Relaxed surfaces of BaPb (Cmcm)

Miller indices refer to the conventional cell with roughly a = 5.3 Å, b = 12.7 Å, c = 4.8 Å. A slab's termination, or an adsorbate's site, needn't be the most stable one. Unless it was free, the lattice is the bulk crystal's, which may come from another functional.

A (010) slab (4 Ba and 4 Pb atoms), relaxed in r2SCAN:
8
Lattice="4.8671 0 0 0 5.3885 0 0 0 25.5255" pbc="T T F"
Ba 1.217 0 7.976
Pb 3.65 2.694 8.567
Pb 1.217 2.694 10.561
Ba 3.65 0 11.271
Ba 1.217 2.694 14.254
Pb 3.65 0 14.964
Pb 1.217 0 16.958
Ba 3.65 2.694 17.549
